Relaxed structures: InAu2Sb

One point defect at a time was put into InAu2Sb: Sb-on-In antisite; Au-on-In antisite; In-on-Sb antisite. The perfect cell has 32 atoms. Its lattice was held, and the atoms relaxed.

A neutral Sb-on-In antisite in InAu2Sb (P-6m2), 32-atom cell, relaxed in r2SCAN (VASP):
{"group": "P-6m2", "cell": {"a": 8.697, "c": 11.184}, "sites": [["Au", "2h", "1/3", "2/3", 0.1237], ["Au", "2h", "1/3", "2/3", 0.3759], ["Au", "6n", 0.3327, 0.1664, 0.3763], ["Au", "6n", 0.3358, 0.1679, 0.125], ["In", "1b", 0, 0, 0.5], ["In", "3j", 0.5, 0.0001, 0], ["In", "3k", 0.0005, 0.5002, 0.5], ["Sb", "1a", 0, 0, 0], ["Sb", "2i", "2/3", "1/3", 0.2472], ["Sb", "6n", 0.1671, 0.3342, 0.2514]]}

A neutral Sb-on-In antisite in InAu2Sb (P-6m2), 32-atom cell, relaxed in PBEsol (Quantum ESPRESSO):
{"group": "P-6m2", "cell": {"a": 8.636, "c": 11.065}, "sites": [["Au", "2h", "1/3", "2/3", 0.124], ["Au", "2h", "1/3", "2/3", 0.3759], ["Au", "6n", 0.3326, 0.1663, 0.3762], ["Au", "6n", 0.3363, 0.1682, 0.125], ["In", "1b", 0, 0, 0.5], ["In", "3j", 0, 0.5, 0], ["In", "3k", 0.0004, 0.5002, 0.5], ["Sb", "1a", 0, 0, 0], ["Sb", "2i", "2/3", "1/3", 0.2492], ["Sb", "6n", 0.1669, 0.3338, 0.2508]]}

A neutral Au-on-In antisite in InAu2Sb (P-6m2), 32-atom cell, relaxed in r2SCAN (VASP):
{"group": "P-6m2", "cell": {"a": 8.697, "c": 11.184}, "sites": [["Au", "1a", 0, 0, 0], ["Au", "2h", "1/3", "2/3", 0.1239], ["Au", "2h", "1/3", "2/3", 0.3753], ["Au", "6n", 0.3324, 0.1662, 0.1239], ["Au", "6n", 0.3341, 0.167, 0.3761], ["In", "1b", 0, 0, 0.5], ["In", "3j", 0.5003, 0.0005, 0], ["In", "3k", 0.0014, 0.5007, 0.5], ["Sb", "2i", "2/3", "1/3", 0.2502], ["Sb", "6n", 0.1659, 0.3318, 0.2482]]}

A neutral Au-on-In antisite in InAu2Sb (P-6m2), 32-atom cell, relaxed in PBEsol (Quantum ESPRESSO):
{"group": "P-6m2", "cell": {"a": 8.636, "c": 11.065}, "sites": [["Au", "1a", 0, 0, 0], ["Au", "2h", "1/3", "2/3", 0.124], ["Au", "2h", "1/3", "2/3", 0.3754], ["Au", "6n", 0.3313, 0.1656, 0.1239], ["Au", "6n", 0.3345, 0.1672, 0.376], ["In", "1b", 0, 0, 0.5], ["In", "3j", 0.5003, 0.0005, 0], ["In", "3k", 0.0011, 0.5006, 0.5], ["Sb", "2i", "2/3", "1/3", 0.2484], ["Sb", "6n", 0.1658, 0.3316, 0.2481]]}

A neutral In-on-Sb antisite in InAu2Sb (P-6m2), 32-atom cell, relaxed in r2SCAN (VASP):
{"group": "P-6m2", "cell": {"a": 8.697, "c": 11.184}, "sites": [["Au", "2i", "2/3", "1/3", 0.1256], ["Au", "2i", "2/3", "1/3", 0.3729], ["Au", "6n", 0.1663, 0.3327, 0.1254], ["Au", "6n", 0.1665, 0.333, 0.3738], ["In", "1a", 0, 0, 0], ["In", "2h", "1/3", "2/3", 0.2518], ["In", "6n", 0.3318, 0.1659, 0.2471], ["Sb", "1b", 0, 0, 0.5], ["Sb", "3j", 0.0004, 0.5002, 0], ["Sb", "3k", 0.5008, 0.0017, 0.5]]}

A neutral In-on-Sb antisite in InAu2Sb (P-6m2), 32-atom cell, relaxed in PBEsol (Quantum ESPRESSO):
{"group": "P-6m2", "cell": {"a": 8.636, "c": 11.065}, "sites": [["Au", "2i", "2/3", "1/3", 0.1257], ["Au", "2i", "2/3", "1/3", 0.3733], ["Au", "6n", 0.1658, 0.3316, 0.1253], ["Au", "6n", 0.1671, 0.3342, 0.3739], ["In", "1a", 0, 0, 0], ["In", "2h", "1/3", "2/3", 0.2492], ["In", "6n", 0.3318, 0.1659, 0.2481], ["Sb", "1b", 0, 0, 0.5], ["Sb", "3j", 0.0004, 0.5002, 0], ["Sb", "3k", 0.5006, 0.0013, 0.5]]}
